Relaxed structures from a DFT study of Mn at the coincidence interface of Cu(111) with two sheets of graphene

They can include metastable forms and reference structures, such as a clean host or a free molecule. Learned potentials proposed many of the starting structures, and made any amorphous part.

A periodic cell (C52Cu83Mn, net moment 4.4 μB), relaxed in r2SCAN+rVV10 with the first 38 atoms held:
136
Lattice="7.5521 4.3602 0 -7.5521 4.3602 0 0 0 22.0995" pbc="T T T"
C -0.976 0.972 15.995
C 1.734 1.643 15.992
C 3.09 1.979 15.993
C -0.589 2.314 15.988
C 0.766 2.649 15.987
C -2.912 2.985 15.992
C -1.557 3.321 15.987
C 3.477 3.32 15.992
C -5.236 3.655 15.992
C 4.833 3.656 15.995
C -3.881 3.991 15.993
C 1.154 3.991 15.98
C 2.509 4.326 15.987
C -6.204 4.662 15.993
C -1.17 4.662 15.98
C 0.186 4.997 15.978
C 5.22 4.997 15.995
C -3.493 5.333 15.992
C -2.138 5.668 15.987
C 2.897 5.668 15.988
C 4.252 6.003 15.995
C 0.573 6.339 15.98
C 1.929 6.674 15.987
C -1.75 7.01 15.988
C -0.395 7.345 15.987
C -0.008 8.686 15.992
Cu -1.072 1.363 19.25
Cu 5.219 3.543 19.25
Cu 3.962 5.725 19.25
Cu 1.446 1.365 19.251
Cu -4.851 3.544 19.251
Cu -2.331 3.541 19.253
Cu 0.188 3.544 19.256
Cu 2.705 3.545 19.253
Cu -3.59 5.722 19.251
Cu -1.074 5.722 19.256
Cu 1.443 5.726 19.256
Cu 0.183 7.905 19.253
Cu -2.329 2.092 1.229
Cu 0.189 2.092 1.23
Cu 2.706 2.092 1.229
Cu -6.105 4.273 1.23
Cu -3.589 4.272 1.23
Cu -1.071 4.272 1.23
Cu 1.447 4.274 1.23
Cu 3.965 4.273 1.229
Cu 6.482 4.273 1.229
Cu -2.33 6.452 1.229
Cu 0.188 6.453 1.23
Cu 2.705 6.453 1.23
Cu -1.071 1.366 3.279
Cu 1.447 1.365 3.282
Cu -4.848 3.546 3.284
Cu -2.332 3.545 3.282
Cu 0.187 3.546 3.28
Cu 2.705 3.546 3.28
Cu 5.222 3.545 3.279
Cu -3.589 5.724 3.282
Cu -1.071 5.725 3.28
Cu 1.447 5.727 3.283
Cu 3.963 5.726 3.281
Cu 0.189 7.906 3.282
Cu 0.186 0.638 5.333
Cu -3.593 2.818 5.338
Cu -1.075 2.819 5.33
Cu 1.444 2.816 5.33
Cu 3.962 2.815 5.329
Cu -4.85 4.996 5.338
Cu -2.332 4.997 5.334
Cu 0.187 4.999 5.33
Cu 2.702 4.998 5.334
Cu 5.218 4.999 5.328
Cu -1.071 7.179 5.329
Cu 1.445 7.179 5.338
Cu -2.332 2.096 7.374
Cu 0.184 2.095 7.372
Cu 2.708 2.089 7.376
Cu -6.099 4.272 7.397
Cu -3.591 4.271 7.396
Cu -1.064 4.278 7.374
Cu 1.45 4.267 7.374
Cu 3.964 4.268 7.371
Cu 6.478 4.279 7.37
Cu -2.321 6.455 7.372
Cu 0.193 6.456 7.378
Cu 2.706 6.46 7.396
Cu -1.069 1.368 9.411
Cu 1.433 1.399 9.411
Cu -2.296 3.545 9.408
Cu 0.189 3.547 9.416
Cu 2.709 3.546 9.415
Cu 5.226 3.546 9.41
Cu -1.069 5.727 9.416
Cu 1.429 5.696 9.41
Cu 3.983 5.696 9.406
Cu -3.569 5.756 9.41
Cu 0.155 7.908 9.408
Mn -4.847 3.546 9.651
C 0.372 1.302 12.708
C 1.727 1.639 12.702
C -1.951 1.973 12.718
C -0.596 2.309 12.712
C -4.274 2.643 12.703
C -2.918 2.98 12.713
C 2.115 2.98 12.703
C 3.47 3.315 12.707
C -5.244 3.651 12.693
C -0.209 3.65 12.705
C 1.146 3.986 12.704
C 6.181 3.986 12.714
C -2.532 4.321 12.71
C -1.177 4.657 12.707
C 3.857 4.657 12.713
C -4.856 4.994 12.698
C 5.213 4.992 12.718
C -3.5 5.328 12.705
C 1.533 5.328 12.704
C 2.889 5.662 12.709
C -0.79 5.998 12.705
C 0.565 6.333 12.705
C -3.114 6.67 12.707
C -1.758 7.005 12.709
C 0.951 7.675 12.7
C -0.016 8.682 12.709
Cu 0.185 0.637 21.283
Cu -3.592 2.816 21.283
Cu -1.074 2.816 21.284
Cu 1.444 2.817 21.285
Cu 3.961 2.816 21.283
Cu -4.85 4.997 21.283
Cu -2.334 4.995 21.285
Cu 0.184 4.996 21.287
Cu 2.702 4.997 21.284
Cu 5.219 4.997 21.282
Cu -1.075 7.177 21.284
Cu 1.442 7.178 21.285

A periodic cell (C52Cu83Mn, net moment 4.4 μB), relaxed in r2SCAN+rVV10 with the first 38 atoms held:
136
Lattice="7.5521 4.3602 0 -7.5521 4.3602 0 0 0 22.0995" pbc="T T T"
C -0.976 0.972 15.995
C 1.734 1.643 15.992
C 3.09 1.979 15.993
C -0.589 2.314 15.988
C 0.766 2.649 15.987
C -2.912 2.985 15.992
C -1.557 3.321 15.987
C 3.477 3.32 15.992
C -5.236 3.655 15.992
C 4.833 3.656 15.995
C -3.881 3.991 15.993
C 1.154 3.991 15.98
C 2.509 4.326 15.987
C -6.204 4.662 15.993
C -1.17 4.662 15.98
C 0.186 4.997 15.978
C 5.22 4.997 15.995
C -3.493 5.333 15.992
C -2.138 5.668 15.987
C 2.897 5.668 15.988
C 4.252 6.003 15.995
C 0.573 6.339 15.98
C 1.929 6.674 15.987
C -1.75 7.01 15.988
C -0.395 7.345 15.987
C -0.008 8.686 15.992
Cu -1.072 1.363 19.25
Cu 5.219 3.543 19.25
Cu 3.962 5.725 19.25
Cu 1.446 1.365 19.251
Cu -4.851 3.544 19.251
Cu -2.331 3.541 19.253
Cu 0.188 3.544 19.256
Cu 2.705 3.545 19.253
Cu -3.59 5.722 19.251
Cu -1.074 5.722 19.256
Cu 1.443 5.726 19.256
Cu 0.183 7.905 19.253
Cu -2.328 2.094 1.229
Cu 0.19 2.095 1.231
Cu 2.708 2.094 1.23
Cu -6.104 4.276 1.229
Cu -3.586 4.273 1.229
Cu -1.068 4.274 1.232
Cu 1.448 4.274 1.232
Cu 3.965 4.273 1.229
Cu 6.483 4.276 1.228
Cu -2.326 6.454 1.229
Cu 0.189 6.455 1.231
Cu 2.705 6.454 1.229
Cu -1.069 1.37 3.282
Cu 1.448 1.37 3.283
Cu -4.846 3.548 3.279
Cu -2.327 3.547 3.283
Cu 0.19 3.548 3.287
Cu 2.705 3.547 3.283
Cu 5.224 3.548 3.278
Cu -3.585 5.727 3.28
Cu -1.068 5.727 3.283
Cu 1.446 5.727 3.283
Cu 3.964 5.727 3.279
Cu 0.189 7.91 3.279
Cu 0.188 0.643 5.334
Cu -3.588 2.821 5.329
Cu -1.069 2.822 5.341
Cu 1.445 2.822 5.341
Cu 3.963 2.821 5.329
Cu -4.848 5.002 5.329
Cu -2.328 5 5.335
Cu 0.187 4.999 5.342
Cu 2.703 5 5.334
Cu 5.223 5.002 5.327
Cu -1.071 7.18 5.329
Cu 1.445 7.18 5.329
Cu -2.324 2.099 7.375
Cu 0.193 2.104 7.4
Cu 2.708 2.098 7.376
Cu -6.103 4.273 7.372
Cu -3.589 4.281 7.373
Cu -1.062 4.274 7.402
Cu 1.446 4.275 7.402
Cu 3.972 4.28 7.371
Cu 6.487 4.272 7.37
Cu -2.33 6.457 7.372
Cu 0.192 6.455 7.377
Cu 2.714 6.46 7.373
Cu -1.088 1.343 9.405
Cu 1.471 1.344 9.411
Cu -2.364 3.548 9.409
Cu 2.746 3.546 9.409
Cu -4.845 3.551 9.415
Cu 5.228 3.551 9.409
Cu -3.581 5.729 9.416
Cu 3.964 5.728 9.411
Cu -1.081 5.764 9.412
Cu 1.465 5.763 9.412
Cu 0.193 7.916 9.414
Mn 0.19 3.552 9.662
C 0.034 0.038 12.715
C 0.422 1.379 12.713
C 1.777 1.716 12.709
C -1.903 2.051 12.714
C -0.547 2.385 12.706
C -4.226 2.723 12.707
C -2.87 3.058 12.709
C 2.165 3.057 12.705
C 3.52 3.394 12.708
C -5.194 3.729 12.705
C -0.16 3.729 12.69
C 1.198 4.065 12.696
C 6.23 4.064 12.715
C -2.484 4.4 12.703
C -1.129 4.737 12.697
C 3.907 4.735 12.711
C -4.807 5.07 12.706
C 5.262 5.07 12.717
C -3.452 5.406 12.703
C 1.584 5.407 12.7
C 2.939 5.742 12.708
C -0.741 6.077 12.703
C 0.615 6.412 12.705
C -3.064 6.747 12.706
C -1.709 7.083 12.709
C 1.002 7.753 12.708
Cu 0.185 0.639 21.283
Cu -3.592 2.817 21.283
Cu -1.074 2.817 21.285
Cu 1.445 2.817 21.285
Cu 3.962 2.816 21.283
Cu -4.849 4.997 21.283
Cu -2.332 4.996 21.285
Cu 0.185 4.998 21.287
Cu 2.702 4.997 21.284
Cu 5.219 4.997 21.282
Cu -1.074 7.179 21.284
Cu 1.443 7.179 21.285

A periodic cell (C52Cu83Mn, net moment 4.4 μB), relaxed in r2SCAN+rVV10 with the first 38 atoms held:
136
Lattice="7.5521 4.3602 0 -7.5521 4.3602 0 0 0 22.0995" pbc="T T T"
C -0.976 0.972 15.995
C 1.734 1.643 15.992
C 3.09 1.979 15.993
C -0.589 2.314 15.988
C 0.766 2.649 15.987
C -2.912 2.985 15.992
C -1.557 3.321 15.987
C 3.477 3.32 15.992
C -5.236 3.655 15.992
C 4.833 3.656 15.995
C -3.881 3.991 15.993
C 1.154 3.991 15.98
C 2.509 4.326 15.987
C -6.204 4.662 15.993
C -1.17 4.662 15.98
C 0.186 4.997 15.978
C 5.22 4.997 15.995
C -3.493 5.333 15.992
C -2.138 5.668 15.987
C 2.897 5.668 15.988
C 4.252 6.003 15.995
C 0.573 6.339 15.98
C 1.929 6.674 15.987
C -1.75 7.01 15.988
C -0.395 7.345 15.987
C -0.008 8.686 15.992
Cu -1.072 1.363 19.25
Cu 5.219 3.543 19.25
Cu 3.962 5.725 19.25
Cu 1.446 1.365 19.251
Cu -4.851 3.544 19.251
Cu -2.331 3.541 19.253
Cu 0.188 3.544 19.256
Cu 2.705 3.545 19.253
Cu -3.59 5.722 19.251
Cu -1.074 5.722 19.256
Cu 1.443 5.726 19.256
Cu 0.183 7.905 19.253
Cu -2.327 2.093 1.229
Cu 0.191 2.093 1.229
Cu 2.709 2.094 1.229
Cu -6.101 4.274 1.229
Cu -3.585 4.273 1.229
Cu -1.068 4.273 1.23
Cu 1.451 4.273 1.23
Cu 3.968 4.274 1.229
Cu 6.485 4.274 1.228
Cu -2.326 6.454 1.229
Cu 0.192 6.453 1.23
Cu 2.709 6.453 1.23
Cu -1.068 1.366 3.281
Cu 1.451 1.367 3.278
Cu -4.842 3.546 3.282
Cu -2.327 3.545 3.282
Cu 0.192 3.546 3.279
Cu 2.71 3.548 3.282
Cu 5.227 3.548 3.281
Cu -3.584 5.728 3.279
Cu -1.067 5.727 3.279
Cu 1.452 5.727 3.282
Cu 3.968 5.727 3.285
Cu 0.193 7.907 3.278
Cu 0.19 0.64 5.327
Cu -3.586 2.818 5.339
Cu -1.068 2.819 5.333
Cu 1.452 2.82 5.328
Cu 3.968 2.82 5.333
Cu -4.843 4.998 5.328
Cu -2.326 4.997 5.328
Cu 0.193 5 5.329
Cu 2.71 5 5.339
Cu 5.224 5 5.338
Cu -1.069 7.18 5.328
Cu 1.45 7.179 5.333
Cu -2.326 2.093 7.395
Cu 0.201 2.1 7.371
Cu 2.715 2.089 7.372
Cu -6.103 4.277 7.371
Cu -3.581 4.272 7.376
Cu -1.057 4.277 7.372
Cu 1.458 4.277 7.377
Cu 3.972 4.28 7.395
Cu 6.487 4.277 7.373
Cu -2.323 6.449 7.371
Cu 0.191 6.459 7.372
Cu 2.717 6.453 7.397
Cu -1.028 1.368 9.404
Cu 1.455 1.37 9.413
Cu 0.194 3.548 9.414
Cu 2.696 3.517 9.408
Cu 5.253 3.519 9.405
Cu -4.855 3.58 9.411
Cu -2.308 3.579 9.408
Cu -3.579 5.729 9.415
Cu -1.062 5.728 9.413
Cu 1.419 5.726 9.41
Cu 0.199 7.91 9.413
Mn 3.97 5.726 9.644
C 0.372 1.331 12.707
C 1.727 1.666 12.699
C -1.951 2.002 12.721
C -0.595 2.337 12.712
C -4.275 2.674 12.708
C -2.919 3.009 12.715
C 2.114 3.008 12.701
C 3.469 3.342 12.707
C -5.244 3.68 12.701
C -0.209 3.679 12.702
C 1.146 4.014 12.701
C 6.182 4.013 12.716
C -2.532 4.35 12.705
C -1.177 4.685 12.701
C 3.857 4.685 12.712
C -4.857 5.021 12.699
C 5.214 5.02 12.721
C -3.501 5.356 12.7
C 1.532 5.356 12.7
C 2.888 5.692 12.707
C -0.79 6.027 12.7
C 0.565 6.362 12.7
C -3.114 6.697 12.705
C -1.759 7.033 12.708
C 0.953 7.704 12.701
C -0.016 8.709 12.709
Cu 0.187 0.637 21.283
Cu -3.591 2.817 21.283
Cu -1.073 2.816 21.284
Cu 1.445 2.817 21.284
Cu 3.963 2.817 21.283
Cu -4.849 4.998 21.283
Cu -2.332 4.997 21.284
Cu 0.186 4.997 21.286
Cu 2.704 4.997 21.284
Cu 5.221 4.997 21.281
Cu -1.073 7.178 21.284
Cu 1.445 7.178 21.284

A periodic cell (C52Cu83Mn, net moment 4.4 μB), relaxed in r2SCAN+rVV10 with the first 38 atoms held:
136
Lattice="7.5521 4.3602 0 -7.5521 4.3602 0 0 0 22.0995" pbc="T T T"
C -0.976 0.972 15.995
C 1.734 1.643 15.992
C 3.09 1.979 15.993
C -0.589 2.314 15.988
C 0.766 2.649 15.987
C -2.912 2.985 15.992
C -1.557 3.321 15.987
C 3.477 3.32 15.992
C -5.236 3.655 15.992
C 4.833 3.656 15.995
C -3.881 3.991 15.993
C 1.154 3.991 15.98
C 2.509 4.326 15.987
C -6.204 4.662 15.993
C -1.17 4.662 15.98
C 0.186 4.997 15.978
C 5.22 4.997 15.995
C -3.493 5.333 15.992
C -2.138 5.668 15.987
C 2.897 5.668 15.988
C 4.252 6.003 15.995
C 0.573 6.339 15.98
C 1.929 6.674 15.987
C -1.75 7.01 15.988
C -0.395 7.345 15.987
C -0.008 8.686 15.992
Cu -1.072 1.363 19.25
Cu 5.219 3.543 19.25
Cu 3.962 5.725 19.25
Cu 1.446 1.365 19.251
Cu -4.851 3.544 19.251
Cu -2.331 3.541 19.253
Cu 0.188 3.544 19.256
Cu 2.705 3.545 19.253
Cu -3.59 5.722 19.251
Cu -1.074 5.722 19.256
Cu 1.443 5.726 19.256
Cu 0.183 7.905 19.253
Cu -2.325 2.093 1.228
Cu 0.192 2.094 1.229
Cu 2.709 2.093 1.229
Cu -6.102 4.274 1.23
Cu -3.585 4.273 1.229
Cu -1.067 4.275 1.23
Cu 1.451 4.275 1.23
Cu 3.97 4.273 1.228
Cu 6.486 4.274 1.229
Cu -2.325 6.454 1.229
Cu 0.192 6.455 1.231
Cu 2.709 6.454 1.229
Cu -1.065 1.367 3.281
Cu 1.451 1.366 3.282
Cu -4.844 3.547 3.282
Cu -2.325 3.547 3.278
Cu 0.193 3.548 3.279
Cu 2.711 3.547 3.278
Cu 5.229 3.547 3.281
Cu -3.584 5.727 3.279
Cu -1.065 5.729 3.283
Cu 1.451 5.729 3.282
Cu 3.97 5.727 3.278
Cu 0.193 7.908 3.285
Cu 0.192 0.639 5.339
Cu -3.586 2.821 5.328
Cu -1.066 2.819 5.328
Cu 1.451 2.819 5.329
Cu 3.97 2.82 5.328
Cu -4.843 5 5.333
Cu -2.324 5.001 5.329
Cu 0.193 5.001 5.335
Cu 2.708 5.001 5.328
Cu 5.228 5 5.332
Cu -1.065 7.181 5.339
Cu 1.449 7.181 5.34
Cu -2.325 2.098 7.369
Cu 0.199 2.094 7.375
Cu 2.721 2.098 7.372
Cu -6.1 4.275 7.398
Cu -3.575 4.28 7.372
Cu -1.059 4.27 7.373
Cu 1.455 4.271 7.373
Cu 3.969 4.28 7.37
Cu 6.497 4.274 7.396
Cu -2.317 6.457 7.376
Cu 0.198 6.462 7.399
Cu 2.712 6.458 7.375
Cu -1.076 1.403 9.405
Cu 1.474 1.403 9.409
Cu -4.802 3.547 9.41
Cu -2.321 3.55 9.412
Cu 2.718 3.548 9.412
Cu 5.201 3.547 9.405
Cu 0.198 3.553 9.416
Cu -3.578 5.728 9.415
Cu -1.079 5.701 9.41
Cu 1.477 5.7 9.411
Cu 3.975 5.728 9.41
Mn 0.2 7.912 9.652
C 0.363 1.296 12.705
C 1.718 1.63 12.703
C -1.961 1.965 12.713
C -0.605 2.301 12.708
C -4.284 2.636 12.707
C -2.929 2.971 12.708
C 2.106 2.971 12.703
C 3.461 3.307 12.71
C -5.251 3.642 12.7
C -0.218 3.642 12.7
C 1.137 3.977 12.7
C 6.17 3.977 12.716
C -2.542 4.313 12.704
C -1.187 4.648 12.703
C 3.848 4.649 12.715
C -4.865 4.984 12.703
C 5.203 4.984 12.72
C -3.51 5.319 12.705
C 1.525 5.319 12.7
C 2.88 5.655 12.708
C -0.8 5.989 12.706
C 0.556 6.324 12.7
C -3.124 6.661 12.712
C -1.769 6.996 12.716
C 0.944 7.666 12.695
C -0.025 8.674 12.703
Cu 0.186 0.638 21.283
Cu -3.59 2.817 21.283
Cu -1.072 2.817 21.284
Cu 1.446 2.818 21.285
Cu 3.963 2.816 21.283
Cu -4.849 4.997 21.283
Cu -2.332 4.996 21.285
Cu 0.186 4.998 21.287
Cu 2.705 4.997 21.284
Cu 5.221 4.997 21.281
Cu -1.073 7.178 21.284
Cu 1.445 7.178 21.285

A periodic cell (C52Cu84), relaxed in r2SCAN+rVV10 with the first 38 atoms held:
136
Lattice="7.5521 4.3602 0 -7.5521 4.3602 0 0 0 22.0995" pbc="T T T"
C -0.976 0.972 15.995
C 1.734 1.643 15.992
C 3.09 1.979 15.993
C -0.589 2.314 15.988
C 0.766 2.649 15.987
C -2.912 2.985 15.992
C -1.557 3.321 15.987
C 3.477 3.32 15.992
C -5.236 3.655 15.992
C 4.833 3.656 15.995
C -3.881 3.991 15.993
C 1.154 3.991 15.98
C 2.509 4.326 15.987
C -6.204 4.662 15.993
C -1.17 4.662 15.98
C 0.186 4.997 15.978
C 5.22 4.997 15.995
C -3.493 5.333 15.992
C -2.138 5.668 15.987
C 2.897 5.668 15.988
C 4.252 6.003 15.995
C 0.573 6.339 15.98
C 1.929 6.674 15.987
C -1.75 7.01 15.988
C -0.395 7.345 15.987
C -0.008 8.686 15.992
Cu -1.072 1.363 19.25
Cu 5.219 3.543 19.25
Cu 3.962 5.725 19.25
Cu 1.446 1.365 19.251
Cu -4.851 3.544 19.251
Cu -2.331 3.541 19.253
Cu 0.188 3.544 19.256
Cu 2.705 3.545 19.253
Cu -3.59 5.722 19.251
Cu -1.074 5.722 19.256
Cu 1.443 5.726 19.256
Cu 0.183 7.905 19.253
Cu -2.327 2.093 1.232
Cu 0.191 2.094 1.233
Cu 2.709 2.093 1.233
Cu -6.103 4.274 1.233
Cu -3.586 4.273 1.233
Cu -1.068 4.273 1.234
Cu 1.45 4.274 1.234
Cu 3.967 4.273 1.232
Cu 6.484 4.274 1.232
Cu -2.326 6.453 1.233
Cu 0.191 6.454 1.234
Cu 2.708 6.454 1.233
Cu -1.068 1.366 3.286
Cu 1.449 1.367 3.287
Cu -4.845 3.546 3.287
Cu -2.328 3.546 3.286
Cu 0.19 3.547 3.287
Cu 2.708 3.546 3.286
Cu 5.225 3.546 3.286
Cu -3.586 5.726 3.286
Cu -1.069 5.726 3.287
Cu 1.449 5.727 3.287
Cu 3.966 5.726 3.286
Cu 0.19 7.907 3.287
Cu 0.19 0.639 5.34
Cu -3.587 2.819 5.339
Cu -1.069 2.819 5.339
Cu 1.449 2.82 5.34
Cu 3.966 2.819 5.339
Cu -4.846 4.999 5.34
Cu -2.328 4.999 5.34
Cu 0.19 5 5.341
Cu 2.707 4.999 5.34
Cu 5.224 4.999 5.338
Cu -1.069 7.179 5.34
Cu 1.448 7.18 5.341
Cu -2.323 2.096 7.384
Cu 0.196 2.096 7.386
Cu 2.713 2.095 7.387
Cu -6.099 4.276 7.388
Cu -3.582 4.275 7.387
Cu -1.064 4.275 7.387
Cu 1.454 4.276 7.388
Cu 3.971 4.275 7.385
Cu 6.489 4.275 7.385
Cu -2.323 6.454 7.386
Cu 0.195 6.456 7.389
Cu 2.711 6.456 7.387
Cu -1.065 1.371 9.415
Cu 1.454 1.371 9.421
Cu -4.841 3.549 9.421
Cu -2.325 3.548 9.419
Cu 0.194 3.55 9.421
Cu 2.714 3.547 9.42
Cu 5.231 3.548 9.416
Cu -3.581 5.728 9.422
Cu -1.064 5.728 9.422
Cu 1.454 5.728 9.422
Cu 3.97 5.727 9.416
Cu 0.196 7.911 9.423
C -0.023 0.056 12.689
C 0.365 1.398 12.687
C 1.72 1.733 12.68
C -1.959 2.069 12.693
C -0.603 2.404 12.688
C -4.283 2.74 12.684
C -2.927 3.075 12.687
C 2.107 3.075 12.68
C 3.463 3.411 12.685
C -5.251 3.746 12.679
C -0.216 3.746 12.68
C 1.139 4.081 12.679
C 6.174 4.081 12.694
C -2.54 4.417 12.681
C -1.184 4.752 12.68
C 3.85 4.753 12.691
C -4.864 5.088 12.678
C 5.206 5.088 12.697
C -3.508 5.423 12.678
C 1.527 5.423 12.678
C 2.882 5.759 12.685
C -0.798 6.094 12.68
C 0.558 6.429 12.68
C -3.121 6.765 12.684
C -1.766 7.1 12.687
C 0.945 7.77 12.682
Cu 0.186 0.638 21.285
Cu -3.591 2.817 21.285
Cu -1.073 2.816 21.286
Cu 1.445 2.817 21.286
Cu 3.962 2.816 21.285
Cu -4.849 4.997 21.285
Cu -2.333 4.996 21.286
Cu 0.185 4.997 21.288
Cu 2.703 4.997 21.286
Cu 5.22 4.997 21.283
Cu -1.074 7.178 21.286
Cu 1.444 7.178 21.287

A slab (C52Cu84), relaxed in r2SCAN+rVV10 with the first 38 atoms held:
136
Lattice="7.5521 4.3602 0 -7.5521 4.3602 0 0 0 31.86" pbc="T T F"
C -0.976 0.973 9.832
C 1.734 1.643 9.829
C 3.09 1.979 9.83
C -0.589 2.314 9.825
C 0.766 2.649 9.824
C -2.913 2.985 9.829
C -1.558 3.321 9.824
C 3.478 3.32 9.829
C -5.236 3.655 9.829
C 4.833 3.656 9.832
C -3.881 3.991 9.83
C 1.154 3.991 9.818
C 2.509 4.326 9.824
C -6.204 4.662 9.83
C -1.17 4.662 9.818
C 0.186 4.997 9.815
C 5.22 4.997 9.832
C -3.494 5.333 9.829
C -2.138 5.669 9.824
C 2.897 5.668 9.825
C 4.252 6.003 9.832
C 0.573 6.339 9.818
C 1.929 6.674 9.824
C -1.75 7.01 9.825
C -0.395 7.345 9.824
C -0.008 8.687 9.829
Cu -1.072 1.363 13.087
Cu 1.446 1.365 13.088
Cu -4.851 3.545 13.088
Cu -2.331 3.542 13.09
Cu 0.188 3.544 13.093
Cu 2.705 3.546 13.09
Cu 5.22 3.543 13.087
Cu -3.59 5.722 13.088
Cu -1.074 5.722 13.093
Cu 1.443 5.726 13.093
Cu 3.961 5.725 13.087
Cu 0.183 7.905 13.09
C -0.036 0.046 6.471
C 0.351 1.388 6.47
C 1.707 1.723 6.47
C -1.972 2.059 6.471
C -0.617 2.394 6.47
C -4.296 2.73 6.47
C -2.941 3.065 6.471
C 2.094 3.065 6.47
C 3.45 3.4 6.47
C -5.264 3.736 6.47
C -0.23 3.736 6.468
C 1.126 4.071 6.469
C 6.161 4.071 6.471
C -2.553 4.407 6.47
C -1.198 4.742 6.469
C 3.837 4.742 6.471
C -4.877 5.077 6.47
C 5.192 5.077 6.471
C -3.522 5.413 6.47
C 1.513 5.413 6.469
C 2.869 5.748 6.47
C -0.811 6.084 6.469
C 0.545 6.419 6.469
C -3.134 6.754 6.47
C -1.779 7.09 6.47
C 0.932 7.76 6.47
Cu 0.185 0.637 15.126
Cu -3.592 2.817 15.126
Cu -1.074 2.816 15.127
Cu 1.445 2.817 15.127
Cu 3.962 2.816 15.125
Cu -4.85 4.997 15.126
Cu -2.333 4.996 15.127
Cu 0.185 4.997 15.129
Cu 2.703 4.997 15.127
Cu 5.22 4.997 15.124
Cu -1.074 7.177 15.127
Cu 1.443 7.178 15.127
Cu -2.327 2.093 17.176
Cu 0.19 2.093 17.177
Cu 2.708 2.093 17.177
Cu -6.103 4.274 17.177
Cu -3.586 4.273 17.177
Cu -1.069 4.273 17.178
Cu 1.449 4.273 17.178
Cu 3.967 4.273 17.176
Cu 6.484 4.273 17.176
Cu -2.327 6.453 17.177
Cu 0.19 6.453 17.178
Cu 2.707 6.453 17.177
Cu -1.069 1.366 19.233
Cu 1.448 1.366 19.234
Cu -4.845 3.546 19.234
Cu -2.328 3.546 19.234
Cu 0.19 3.546 19.234
Cu 2.707 3.546 19.234
Cu 5.224 3.546 19.233
Cu -3.586 5.726 19.234
Cu -1.069 5.726 19.234
Cu 1.448 5.726 19.234
Cu 3.966 5.726 19.233
Cu 0.189 7.906 19.234
Cu 0.19 0.639 21.291
Cu -3.587 2.819 21.291
Cu -1.069 2.819 21.291
Cu 1.448 2.819 21.291
Cu 3.966 2.819 21.291
Cu -4.845 4.999 21.291
Cu -2.328 4.999 21.291
Cu 0.189 4.999 21.291
Cu 2.707 4.999 21.291
Cu 5.224 4.999 21.291
Cu -1.069 7.179 21.291
Cu 1.448 7.179 21.291
Cu -2.323 2.095 23.342
Cu 0.195 2.095 23.342
Cu 2.712 2.095 23.343
Cu -6.099 4.276 23.343
Cu -3.582 4.275 23.342
Cu -1.064 4.276 23.342
Cu 1.453 4.275 23.343
Cu 3.971 4.276 23.342
Cu 6.488 4.276 23.342
Cu -2.323 6.456 23.343
Cu 0.194 6.456 23.343
Cu 2.712 6.456 23.343
Cu -1.065 1.368 25.381
Cu 1.452 1.368 25.381
Cu -4.841 3.548 25.381
Cu -2.324 3.548 25.381
Cu 0.194 3.548 25.381
Cu 2.711 3.548 25.381
Cu 5.228 3.548 25.381
Cu -3.582 5.728 25.381
Cu -1.065 5.728 25.381
Cu 1.452 5.728 25.381
Cu 3.97 5.728 25.381
Cu 0.194 7.908 25.381
